Relaxed structures from a DFT study of an adlayer of Al(CH3) on Al/Ni-terminated NiAl(110)

They can include metastable forms and reference structures, such as a clean host or a free molecule. Learned potentials proposed many of the starting structures, and made any amorphous part.

A slab (Al39C7H21Ni32), relaxed in rev-vdW-DF2 with the first 32 atoms held:
99
Lattice="9.9787 0 0 -3.3262 9.408 0 0 0 25" pbc="T T F"
Ni 0 0 6
Al 2.495 0 6
Ni 4.989 0 6
Al 7.484 0 6
Al -0.832 2.352 6
Ni 1.663 2.352 6
Al 4.158 2.352 6
Ni 6.652 2.352 6
Ni -1.663 4.704 6
Al 0.832 4.704 6
Ni 3.326 4.704 6
Al 5.821 4.704 6
Al -2.495 7.056 6
Ni 0 7.056 6
Al 2.495 7.056 6
Ni 4.989 7.056 6
Al 0.832 1.176 8.037
Ni 3.326 1.176 8.037
Al 5.821 1.176 8.037
Ni 8.316 1.176 8.037
Ni 0 3.528 8.037
Al 2.495 3.528 8.037
Ni 4.989 3.528 8.037
Al 7.484 3.528 8.037
Al -0.832 5.88 8.037
Ni 1.663 5.88 8.037
Al 4.158 5.88 8.037
Ni 6.653 5.88 8.037
Ni -1.663 8.232 8.037
Al 0.832 8.232 8.037
Ni 3.326 8.232 8.037
Al 5.821 8.232 8.037
Al 5.818 4.705 10.007
Al 7.482 0.004 10.086
Ni 9.976 0.001 10.069
Al 4.142 2.329 10.053
Ni 1.662 2.354 10.071
Ni 6.663 2.353 10.064
Al 9.144 2.354 10.088
Al 0.827 4.705 10.086
Ni 3.307 4.698 10.059
Ni 8.318 4.694 10.063
Al -2.478 7.079 10.051
Ni 0.016 7.067 10.07
Al 2.503 7.051 10.091
Ni 4.989 7.076 10.057
Al -0.829 9.406 10.095
Ni 1.658 9.39 10.071
Al 0.862 1.155 12.049
Al 5.81 1.188 12.046
Ni 4.998 3.543 11.968
Al -0.849 5.887 12.044
Ni 6.641 5.866 11.963
Al 2.474 3.542 12.111
Al 4.224 5.833 12.087
Al 0.841 8.225 12.113
Al 5.801 8.248 12.107
Ni 3.351 1.218 12.23
Ni 8.306 1.216 12.191
Ni -0.04 3.527 12.19
Al 7.432 3.565 12.184
Ni 1.693 5.874 12.199
Ni -1.696 8.193 12.23
Ni 3.342 8.206 12.201
Al 4.308 2.541 13.972
Al 7.345 6.851 13.969
Al 7.307 0.136 14.052
Al -0.614 2.201 14.063
Al 0.64 4.832 14.051
Al 2.662 6.938 14.071
Al -0.817 9.395 14.068
C 4.364 2.987 15.89
C 6.9 6.647 15.878
C 6.954 0.428 15.985
C -0.116 1.864 15.956
C 0.233 5.094 15.977
H 6.21 5.799 16.01
C 3.076 6.64 15.985
C -0.557 9.215 16.023
H 5.018 3.857 16.059
H -0.1 0.784 16.166
H 6.997 1.5 16.225
H 0.887 2.264 16.168
H -0.747 4.662 16.226
H 3.087 5.563 16.204
H 0.204 6.167 16.221
H 4.069 7.042 16.228
H 0.399 8.692 16.203
H 5.955 0.058 16.258
H 3.356 3.25 16.252
H 6.394 7.551 16.255
H 2.827 0.779 16.532
H 4.732 2.158 16.51
H -2.197 6.472 16.51
H -1.35 8.628 16.506
H 0.98 4.625 16.635
H 4.357 9.322 16.628
H -0.815 2.33 16.666
H 2.35 7.111 16.663

A slab (Al39C7H21Ni32), relaxed in rev-vdW-DF2 with the first 32 atoms held:
99
Lattice="9.9787 0 0 -3.3262 9.408 0 0 0 25" pbc="T T F"
Ni 0 0 6
Al 2.495 0 6
Ni 4.989 0 6
Al 7.484 0 6
Al -0.832 2.352 6
Ni 1.663 2.352 6
Al 4.158 2.352 6
Ni 6.652 2.352 6
Ni -1.663 4.704 6
Al 0.832 4.704 6
Ni 3.326 4.704 6
Al 5.821 4.704 6
Al -2.495 7.056 6
Ni 0 7.056 6
Al 2.495 7.056 6
Ni 4.989 7.056 6
Al 0.832 1.176 8.037
Ni 3.326 1.176 8.037
Al 5.821 1.176 8.037
Ni 8.316 1.176 8.037
Ni 0 3.528 8.037
Al 2.495 3.528 8.037
Ni 4.989 3.528 8.037
Al 7.484 3.528 8.037
Al -0.832 5.88 8.037
Ni 1.663 5.88 8.037
Al 4.158 5.88 8.037
Ni 6.653 5.88 8.037
Ni -1.663 8.232 8.037
Al 0.832 8.232 8.037
Ni 3.326 8.232 8.037
Al 5.821 8.232 8.037
Al 4.132 2.314 10.046
Ni 6.643 2.343 10.035
Ni 3.316 4.685 10.031
Al 5.827 4.712 10.001
Ni 5.005 7.086 10.047
Ni -0.005 0.015 10.106
Al 7.483 0.005 10.083
Ni 1.64 2.34 10.084
Al 9.134 2.358 10.088
Ni -1.644 4.722 10.051
Al 0.833 4.704 10.085
Al 2.504 7.045 10.081
Al -2.469 7.09 10.059
Ni 0.02 7.063 10.108
Al -0.836 9.404 10.108
Ni 1.654 9.378 10.089
Ni 4.989 3.529 11.944
Al 4.239 5.823 12.035
Ni 6.658 5.889 11.971
Al 0.814 1.19 12.13
Al 5.814 1.187 12.053
Al 2.502 3.529 12.068
Al 7.407 3.582 12.066
Al -0.817 5.865 12.106
Al 5.801 8.236 12.127
Ni 3.336 1.191 12.229
Ni 8.293 1.207 12.201
Ni -0.036 3.533 12.185
Ni 1.707 5.88 12.193
Ni -1.683 8.203 12.244
Al 0.845 8.227 12.159
Ni 3.338 8.198 12.16
Al 4.302 2.528 13.958
Al 2.749 6.895 14.044
Al 7.379 6.851 13.986
Al 2.448 0.032 14.091
Al 7.337 0.076 14.052
Al 8.969 2.482 14.062
Al 0.916 4.65 14.06
H 3.958 5.392 15.702
C 3.653 6.446 15.75
H 4.564 7.048 15.849
C 4.471 2.807 15.902
H 7.238 2.945 15.85
C 8.335 2.993 15.867
C 7.258 6.512 15.924
C 6.971 0.111 16.008
C 1.1 4.483 16.034
C 2.356 0.141 16.065
H 5.219 3.579 16.135
H -1.364 4.023 16.107
H 6.734 5.565 16.119
H 6.728 1.121 16.347
H 3.513 3.129 16.335
H 2.803 8.865 16.276
H 2.264 1.185 16.397
H 4.762 1.879 16.414
H 0.842 3.474 16.383
H 2.119 4.703 16.36
H -1.718 6.452 16.376
H 6.711 7.311 16.448
H -1.821 8.987 16.471
H -0.053 9.142 16.525
H 0.433 5.192 16.552
H 4.521 9.181 16.584
H 8.69 2.342 16.68
H 3.052 6.593 16.658

A slab (Al40C8H24Ni32), relaxed in rev-vdW-DF2 with the first 32 atoms held:
104
Lattice="9.9787 0 0 -3.3262 9.408 0 0 0 25" pbc="T T F"
Ni 0 0 6
Al 2.495 0 6
Ni 4.989 0 6
Al 7.484 0 6
Al -0.832 2.352 6
Ni 1.663 2.352 6
Al 4.158 2.352 6
Ni 6.652 2.352 6
Ni -1.663 4.704 6
Al 0.832 4.704 6
Ni 3.326 4.704 6
Al 5.821 4.704 6
Al -2.495 7.056 6
Ni 0 7.056 6
Al 2.495 7.056 6
Ni 4.989 7.056 6
Al 0.832 1.176 8.037
Ni 3.326 1.176 8.037
Al 5.821 1.176 8.037
Ni 8.316 1.176 8.037
Ni 0 3.528 8.037
Al 2.495 3.528 8.037
Ni 4.989 3.528 8.037
Al 7.484 3.528 8.037
Al -0.832 5.88 8.037
Ni 1.663 5.88 8.037
Al 4.158 5.88 8.037
Ni 6.653 5.88 8.037
Ni -1.663 8.232 8.037
Al 0.832 8.232 8.037
Ni 3.326 8.232 8.037
Al 5.821 8.232 8.037
Ni 0 0 10.068
Ni 4.989 0 10.068
Al 7.482 0.002 10.073
Al -0.829 2.351 10.074
Ni 1.663 2.352 10.068
Al 4.155 2.354 10.073
Ni 6.653 2.352 10.068
Ni -1.663 4.704 10.068
Al 0.829 4.706 10.073
Ni 3.326 4.704 10.068
Al 5.823 4.703 10.074
Ni 0 7.056 10.068
Al 2.497 7.055 10.074
Ni 4.989 7.056 10.068
Al 7.482 7.058 10.074
Al -0.829 9.407 10.074
Al 0.855 1.16 12.069
Al 5.798 1.193 12.069
Al 2.472 3.545 12.069
Al 7.508 3.512 12.069
Al -0.855 5.897 12.069
Al 4.182 5.864 12.07
Al 0.855 8.216 12.07
Al 5.798 8.249 12.069
Ni 3.327 1.177 12.181
Ni 8.316 1.176 12.181
Ni 0.001 3.529 12.181
Ni 4.99 3.529 12.181
Ni 1.664 5.88 12.181
Ni 6.653 5.881 12.181
Ni -1.663 8.232 12.181
Ni 3.327 8.233 12.181
Al 7.349 0.096 14.051
Al -0.696 2.257 14.051
Al 4.023 2.448 14.051
Al 5.956 4.61 14.051
Al 0.697 4.8 14.051
Al 2.63 6.962 14.051
Al 7.349 7.152 14.051
Al -0.697 9.314 14.051
C 6.955 0.379 15.974
C -0.305 1.985 15.977
C 3.629 2.732 15.974
C 6.348 4.337 15.977
C 0.302 5.083 15.974
C 3.022 6.689 15.977
C 6.955 7.436 15.974
C -0.304 9.041 15.977
H 4.016 0.023 16.23
H 5.956 0 16.226
H 9.638 0.919 16.235
H 6.99 1.447 16.225
H 2.634 2.345 16.229
H 0.694 2.365 16.227
H 6.322 3.27 16.232
H 3.655 3.801 16.221
H -0.697 4.706 16.225
H 7.342 4.727 16.231
H 2.986 5.623 16.235
H 0.339 6.151 16.225
H 5.961 7.049 16.229
H 4.021 7.069 16.227
H -0.33 7.974 16.232
H -2.997 8.505 16.221
H 2.296 0.142 16.628
H 4.354 2.228 16.63
H 8.955 2.503 16.628
H 1.02 4.57 16.631
H 5.622 4.846 16.628
H -2.299 6.932 16.631
H 2.303 7.207 16.628
H 4.347 9.274 16.63

A slab (Al41C9H27Ni32), relaxed in rev-vdW-DF2 with the first 32 atoms held:
109
Lattice="9.9787 0 0 -3.3262 9.408 0 0 0 25" pbc="T T F"
Ni 0 0 6
Al 2.495 0 6
Ni 4.989 0 6
Al 7.484 0 6
Al -0.832 2.352 6
Ni 1.663 2.352 6
Al 4.158 2.352 6
Ni 6.652 2.352 6
Ni -1.663 4.704 6
Al 0.832 4.704 6
Ni 3.326 4.704 6
Al 5.821 4.704 6
Al -2.495 7.056 6
Ni 0 7.056 6
Al 2.495 7.056 6
Ni 4.989 7.056 6
Al 0.832 1.176 8.037
Ni 3.326 1.176 8.037
Al 5.821 1.176 8.037
Ni 8.316 1.176 8.037
Ni 0 3.528 8.037
Al 2.495 3.528 8.037
Ni 4.989 3.528 8.037
Al 7.484 3.528 8.037
Al -0.832 5.88 8.037
Ni 1.663 5.88 8.037
Al 4.158 5.88 8.037
Ni 6.653 5.88 8.037
Ni -1.663 8.232 8.037
Al 0.832 8.232 8.037
Ni 3.326 8.232 8.037
Al 5.821 8.232 8.037
Ni 6.656 2.348 10.034
Al -2.488 7.049 10.043
Al 2.519 0.023 10.059
Al 9.147 2.336 10.07
Ni 1.661 2.351 10.086
Al 4.158 2.366 10.065
Ni -1.659 4.702 10.077
Al 0.82 4.694 10.068
Ni 3.316 4.717 10.073
Al 5.816 4.694 10.059
Ni 4.984 7.044 10.087
Al 2.497 7.059 10.066
Ni -3.307 9.407 10.062
Ni 1.661 9.398 10.075
Al 4.163 9.401 10.061
Ni 0.01 7.064 10.152
Al 5.806 1.211 12.021
Al 7.503 3.477 12.04
Ni -1.65 8.261 12.03
Al 0.846 1.151 12.111
Al 2.475 3.552 12.08
Al -0.854 5.847 12.14
Ni 1.673 5.868 12.095
Al 4.16 5.874 12.138
Ni 6.657 5.891 12.084
Ni 3.35 8.204 12.14
Al 5.844 8.22 12.08
Ni 8.31 1.095 12.168
Ni 3.356 1.231 12.173
Ni -0.017 3.476 12.161
Ni 4.998 3.563 12.167
Al 0.872 8.259 12.169
Al 7.25 0.083 14.028
Al 6.074 4.619 14.002
Al 0.752 4.714 14.027
Al -2.406 7.065 14.014
Al -0.712 9.369 14.034
Al 9.107 2.29 14.051
Al 4.09 2.488 14.062
Al 2.421 7.067 14.099
H 5.347 7.515 15.126
Al -0.054 7.032 15.265
H 6.431 8.921 15.347
C 6.362 7.827 15.406
H 5.34 0.049 15.767
C 6.384 0.403 15.786
C 6.607 4.673 15.919
C 3.153 6.696 15.945
C 2.244 0.344 15.97
H 1.667 1.276 15.984
H 6.388 1.479 15.993
C 9.027 1.962 16.02
C 4.004 2.902 16.005
H 1.349 3.303 16.017
C 0.944 4.318 15.978
H 7.634 5.057 16.031
H 3.519 5.66 15.963
H 4.2 3.963 16.192
H 3.975 7.346 16.245
H 8.648 0.968 16.27
H 3.028 2.676 16.438
H 6.566 3.672 16.368
H 3.163 0.506 16.545
H 0.023 2.053 16.505
H 8.364 2.697 16.497
H -0.015 4.313 16.509
H 1.64 4.963 16.514
H 5.943 5.325 16.505
H 6.535 7.528 16.45
H -1.68 8.995 16.484
H 4.744 2.328 16.577
H 3.56 9.315 16.627
H 2.38 6.793 16.72
C -0.131 7.073 17.267
H -1.183 7.11 17.595
H 0.33 6.196 17.738
H 0.366 7.973 17.662

A slab (Al41C9H27Ni32), relaxed in rev-vdW-DF2 with the first 32 atoms held:
109
Lattice="9.9787 0 0 -3.3262 9.408 0 0 0 25" pbc="T T F"
Ni 0 0 6
Al 2.495 0 6
Ni 4.989 0 6
Al 7.484 0 6
Al -0.832 2.352 6
Ni 1.663 2.352 6
Al 4.158 2.352 6
Ni 6.652 2.352 6
Ni -1.663 4.704 6
Al 0.832 4.704 6
Ni 3.326 4.704 6
Al 5.821 4.704 6
Al -2.495 7.056 6
Ni 0 7.056 6
Al 2.495 7.056 6
Ni 4.989 7.056 6
Al 0.832 1.176 8.037
Ni 3.326 1.176 8.037
Al 5.821 1.176 8.037
Ni 8.316 1.176 8.037
Ni 0 3.528 8.037
Al 2.495 3.528 8.037
Ni 4.989 3.528 8.037
Al 7.484 3.528 8.037
Al -0.832 5.88 8.037
Ni 1.663 5.88 8.037
Al 4.158 5.88 8.037
Ni 6.653 5.88 8.037
Ni -1.663 8.232 8.037
Al 0.832 8.232 8.037
Ni 3.326 8.232 8.037
Al 5.821 8.232 8.037
Ni 9.956 0.02 10.015
Al -0.83 2.35 10.047
Ni 6.655 2.349 10.02
Al 4.155 2.353 10.042
Ni 3.351 4.686 10.021
Al 5.835 4.703 10.033
Al 4.144 9.395 10.039
Ni 1.66 2.36 10.081
Ni -1.641 4.723 10.076
Al 0.834 4.725 10.117
Al 2.473 7.033 10.109
Ni 4.989 7.049 10.075
Al -2.464 7.077 10.088
Al -0.83 9.4 10.104
Ni 1.641 9.385 10.066
Ni 0.007 7.06 10.258
Al 5.807 1.235 11.993
Al 7.5 3.459 12.013
Al 0.85 1.115 12.055
Ni 8.293 1.105 12.106
Ni 3.364 1.303 12.149
Al 2.466 3.6 12.06
Ni 5.007 3.571 12.101
Al 4.138 5.856 12.066
Ni 6.601 5.881 12.073
Ni 3.407 8.213 12.121
Al 5.863 8.241 12.051
Ni -0.037 3.409 12.153
Al -0.926 5.743 12.222
Al 0.945 8.376 12.227
Ni -1.536 8.197 12.261
Ni 1.55 5.953 12.352
Al 7.203 0.139 13.993
Al 9.171 2.152 14.03
Al 4.112 2.554 14.031
Al 6.071 4.59 13.973
Al 7.317 7.089 14.028
Al 2.461 0.232 14.061
Al 0.826 4.466 14.086
Al 2.772 6.973 14.103
Al 0.02 7.06 14.371
H 5.226 0.053 15.634
C 6.269 0.394 15.73
C 6.892 4.499 15.787
H 7.927 4.877 15.757
C 6.505 7.585 15.757
H 6.238 8.649 15.757
H 5.592 7.004 15.887
C 2.243 0.562 16.001
H 6.263 1.459 15.994
C 9.065 1.755 15.983
C 4.096 2.979 15.976
C 0.907 4.167 16.047
C 3.257 6.595 15.994
H 6.917 3.456 16.126
H 3.748 5.614 16.072
H 8.471 0.873 16.231
H 1.993 1.609 16.18
H 1.173 3.137 16.283
H 3.092 3.307 16.255
H 4.777 3.783 16.258
H 0.086 1.574 16.38
C 0.021 7.201 16.39
H 3.93 7.348 16.413
H -1.866 9.345 16.44
H 3.176 0.365 16.54
H 8.637 2.597 16.54
H -0.079 4.344 16.497
H 1.634 4.822 16.534
H 6.351 5.08 16.546
H 4.345 2.109 16.593
H 2.371 6.578 16.636
H 7.138 7.39 16.632
H 3.391 9.262 16.575
H -0.96 7.522 16.748
H 0.759 7.937 16.731
H 0.248 6.243 16.858

A slab (Al41C9H27Ni32), relaxed in rev-vdW-DF2 with the first 32 atoms held:
109
Lattice="9.9787 0 0 -3.3262 9.408 0 0 0 25" pbc="T T F"
Ni 0 0 6
Al 2.495 0 6
Ni 4.989 0 6
Al 7.484 0 6
Al -0.832 2.352 6
Ni 1.663 2.352 6
Al 4.158 2.352 6
Ni 6.652 2.352 6
Ni -1.663 4.704 6
Al 0.832 4.704 6
Ni 3.326 4.704 6
Al 5.821 4.704 6
Al -2.495 7.056 6
Ni 0 7.056 6
Al 2.495 7.056 6
Ni 4.989 7.056 6
Al 0.832 1.176 8.037
Ni 3.326 1.176 8.037
Al 5.821 1.176 8.037
Ni 8.316 1.176 8.037
Ni 0 3.528 8.037
Al 2.495 3.528 8.037
Ni 4.989 3.528 8.037
Al 7.484 3.528 8.037
Al -0.832 5.88 8.037
Ni 1.663 5.88 8.037
Al 4.158 5.88 8.037
Ni 6.653 5.88 8.037
Ni -1.663 8.232 8.037
Al 0.832 8.232 8.037
Ni 3.326 8.232 8.037
Al 5.821 8.232 8.037
Al 2.486 0.002 10.042
Ni 4.985 7.058 10.034
Ni 4.98 0.019 10.066
Ni 9.974 -0.001 10.074
Ni 6.653 2.35 10.087
Al 9.141 2.337 10.068
Ni 1.667 2.364 10.136
Al 4.173 2.383 10.058
Ni -1.646 4.697 10.078
Al 0.834 4.708 10.066
Ni 3.32 4.702 10.072
Al 5.836 4.708 10.066
Ni -0.01 7.046 10.088
Al 7.477 7.046 10.061
Al 2.486 7.06 10.063
Al 4.141 9.403 10.072
Ni 3.347 1.199 12.032
Al 4.195 5.878 12.022
Al 5.767 8.233 12.041
Al 0.812 1.146 12.121
Al 5.792 1.184 12.115
Ni -0.013 3.531 12.098
Al 7.513 3.516 12.084
Al 2.503 3.573 12.149
Al -0.836 5.879 12.143
Ni 1.63 5.893 12.144
Ni -1.655 8.241 12.087
Al 0.81 8.251 12.084
Ni 8.273 1.144 12.166
Ni 5.03 3.572 12.175
Ni 6.685 5.897 12.172
Ni 3.249 8.201 12.174
Al 2.458 0.102 14.021
Al -0.77 2.267 14.028
Al 4.054 2.467 14.034
Al 2.65 6.864 14.034
Al 7.32 7.264 14.006
Al 0.889 4.617 14.104
Al 5.968 4.683 14.064
Al 4.115 9.351 14.054
H 0.325 7.553 15.093
Al 1.661 2.285 15.33
H 1.275 9.05 15.334
C 0.271 8.608 15.393
H 3.253 5.059 15.781
C 3.239 6.162 15.796
C 0.274 5.202 15.94
C 7.195 7.773 15.926
H 5.614 1.983 15.962
C 4.544 2.23 15.969
C 8.787 2.315 15.986
H 7.695 2.38 16.016
C 6.39 4.724 16.007
H -0.824 5.178 15.951
H 4.253 6.523 16.005
H -2.761 8.869 16.045
C 3.829 9.176 16.023
H 7.322 5.266 16.197
H 0.59 6.206 16.226
H 3.008 8.499 16.274
H 6.507 3.725 16.43
H 6.264 7.4 16.373
H -0.061 8.648 16.441
H 6.927 0.722 16.506
H 4.033 1.415 16.488
H 9.08 1.403 16.517
H -0.808 3.179 16.529
H -1.948 7.358 16.508
H 4.737 8.784 16.503
H 4.413 3.148 16.552
H 5.599 5.221 16.584
H 2.601 6.474 16.633
H 0.633 4.528 16.73
C 1.732 2.237 17.331
H 2.117 1.259 17.661
H 2.419 3.005 17.719
H 0.754 2.383 17.807

A slab (Al41C9H27Ni32), relaxed in rev-vdW-DF2 with the first 32 atoms held:
109
Lattice="9.9787 0 0 -3.3262 9.408 0 0 0 25" pbc="T T F"
Ni 0 0 6
Al 2.495 0 6
Ni 4.989 0 6
Al 7.484 0 6
Al -0.832 2.352 6
Ni 1.663 2.352 6
Al 4.158 2.352 6
Ni 6.652 2.352 6
Ni -1.663 4.704 6
Al 0.832 4.704 6
Ni 3.326 4.704 6
Al 5.821 4.704 6
Al -2.495 7.056 6
Ni 0 7.056 6
Al 2.495 7.056 6
Ni 4.989 7.056 6
Al 0.832 1.176 8.037
Ni 3.326 1.176 8.037
Al 5.821 1.176 8.037
Ni 8.316 1.176 8.037
Ni 0 3.528 8.037
Al 2.495 3.528 8.037
Ni 4.989 3.528 8.037
Al 7.484 3.528 8.037
Al -0.832 5.88 8.037
Ni 1.663 5.88 8.037
Al 4.158 5.88 8.037
Ni 6.653 5.88 8.037
Ni -1.663 8.232 8.037
Al 0.832 8.232 8.037
Ni 3.326 8.232 8.037
Al 5.821 8.232 8.037
Al 2.504 7.052 10.043
Ni -3.321 9.406 10.034
Ni 4.999 0.009 10.087
Al 7.492 0.008 10.059
Al 4.156 2.349 10.066
Al 9.134 2.347 10.065
Ni 1.672 2.357 10.075
Ni 6.637 2.357 10.074
Ni -1.663 4.706 10.086
Al 0.818 4.674 10.058
Al 5.826 4.718 10.068
Ni 0.008 7.039 10.062
Al -2.479 7.061 10.07
Ni 4.993 7.053 10.077
Al -0.823 9.406 10.061
Ni 3.322 4.692 10.151
Al 0.794 1.179 12.02
Ni 1.641 5.858 12.03
Al 5.876 8.231 12.04
Ni 3.36 1.163 12.14
Al 5.827 1.176 12.138
Ni 5.004 3.523 12.095
Al 7.455 3.538 12.08
Al -0.803 5.874 12.111
Al 4.181 5.912 12.138
Al 0.851 8.214 12.081
Ni 3.318 8.224 12.084
Ni 8.285 1.157 12.166
Ni -0.042 3.482 12.172
Al 2.483 3.481 12.168
Ni 6.696 5.914 12.161
Ni -1.589 8.264 12.168
Al 2.336 0.194 14.028
Al 0.911 4.603 14.033
Al 5.782 4.777 14.027
Al 2.518 6.968 14.014
Al 4.323 9.199 14.002
Al 4.122 2.42 14.099
Al 8.998 2.371 14.061
Al -2.448 7.113 14.051
H 1.367 8.918 15.141
Al 3.33 4.764 15.27
H 0.392 7.433 15.35
C 1.404 7.855 15.411
C 1.747 0.901 15.787
H 1.734 2.004 15.769
C 4.713 1.855 15.947
C 4.453 8.68 15.919
H 0.733 0.54 15.993
H 5.811 1.858 15.968
C 8.576 2.317 16.004
C 6.215 4.731 15.979
H 7.307 4.684 16.019
C 0.424 4.826 15.969
H -0.647 5.061 15.979
C -2.164 7.298 16.019
H 4.434 7.583 16.031
H 4.375 0.861 16.246
H 7.642 1.777 16.189
H -1.349 7.982 16.268
H 8.461 3.313 16.434
H 5.383 9.053 16.366
H 0.574 3.905 16.544
H 5.837 3.861 16.517
H 0.938 5.642 16.484
H 5.903 5.639 16.508
H -1.93 6.348 16.505
H 6.903 7.685 16.496
H 1.744 7.781 16.455
H 3.617 9.088 16.505
H 2.381 0.591 16.628
H -0.616 1.813 16.578
H 4.359 2.549 16.721
C 3.264 4.825 17.272
H 2.882 5.806 17.598
H 2.578 4.059 17.666
H 4.243 4.68 17.744

A slab (Al42C10H30Ni32), relaxed in rev-vdW-DF2 with the first 32 atoms held:
114
Lattice="9.9787 0 0 -3.3262 9.408 0 0 0 25" pbc="T T F"
Ni 0 0 6
Al 2.495 0 6
Ni 4.989 0 6
Al 7.484 0 6
Al -0.832 2.352 6
Ni 1.663 2.352 6
Al 4.158 2.352 6
Ni 6.652 2.352 6
Ni -1.663 4.704 6
Al 0.832 4.704 6
Ni 3.326 4.704 6
Al 5.821 4.704 6
Al -2.495 7.056 6
Ni 0 7.056 6
Al 2.495 7.056 6
Ni 4.989 7.056 6
Al 0.832 1.176 8.037
Ni 3.326 1.176 8.037
Al 5.821 1.176 8.037
Ni 8.316 1.176 8.037
Ni 0 3.528 8.037
Al 2.495 3.528 8.037
Ni 4.989 3.528 8.037
Al 7.484 3.528 8.037
Al -0.832 5.88 8.037
Ni 1.663 5.88 8.037
Al 4.158 5.88 8.037
Ni 6.653 5.88 8.037
Ni -1.663 8.232 8.037
Al 0.832 8.232 8.037
Ni 3.326 8.232 8.037
Al 5.821 8.232 8.037
Al 4.145 2.353 10.032
Ni 3.314 4.723 10.042
Al 5.818 4.732 10.039
Ni 0.007 7.032 10.043
Al 7.482 7.026 10.037
Al 2.487 7.054 10.046
Ni -3.272 9.398 10.048
Al -0.808 9.389 10.023
Ni 5.058 0.029 10.111
Al 7.507 0.025 10.107
Ni 1.632 2.312 10.061
Ni 6.614 2.343 10.108
Ni -1.654 4.692 10.078
Al 0.828 4.685 10.087
Ni 4.98 7.1 10.067
Al 9.128 2.331 10.189
Ni 3.299 1.147 12.003
Al 2.512 3.511 12.013
Ni 4.974 3.555 12.009
Al 7.441 3.563 12.034
Ni -1.665 8.187 12.022
Al 0.798 8.238 12.04
Al 5.84 8.287 12.024
Al -0.783 5.898 12.1
Al 4.184 5.854 12.081
Ni 3.288 8.121 12.129
Al 5.846 1.117 12.22
Al 0.792 1.225 12.168
Ni 1.696 5.921 12.171
Ni 6.647 5.902 12.154
Ni 0.027 3.648 12.271
Ni 8.554 1.697 13.072
Al 4.019 2.403 13.941
Al 2.368 0.073 13.953
Al -2.36 6.997 14.014
Al 4.34 9.141 13.97
Al 1.265 4.61 14.087
Al 5.856 4.66 14.065
Al 2.461 7.119 14.125
Al -1.322 3.794 14.393
Al 6.636 2.106 14.642
Al -0.066 0.96 14.885
H 0.379 7.736 15.116
H 1.286 9.281 15.113
C 0.307 8.818 15.302
H 5.167 7.369 15.363
C 5.332 8.431 15.589
C 3.396 2.311 15.833
H 4.099 5.129 15.843
H 6.412 8.457 15.796
H 2.35 1.989 15.884
C 5.181 4.994 15.915
C -1.903 6.959 15.959
C 1.376 4.637 16.065
H -0.912 6.505 16.07
C 2.671 7.325 16.12
H 3.468 3.271 16.341
H 3.985 1.593 16.406
C 8.416 3.929 16.398
H 2.385 4.842 16.428
H 5.597 5.864 16.432
H -1.835 7.956 16.41
H 2.854 8.377 16.355
H 0.076 8.939 16.369
H 1.045 3.688 16.489
H 0.728 5.426 16.459
H 7.374 6.365 16.549
H 4.853 8.656 16.548
C 6.464 1.547 16.573
H 5.35 4.117 16.551
H 3.476 6.742 16.573
H 1.736 7.058 16.618
H 5.752 0.728 16.721
H 7.378 4.154 16.655
H 8.668 2.964 16.847
C 0.294 1.173 16.861
H -0.937 4.684 16.871
H 7.431 1.24 16.986
H 1.039 0.408 17.14
H 0.688 2.131 17.21
H 6.107 2.397 17.173
H 9.364 0.955 17.443
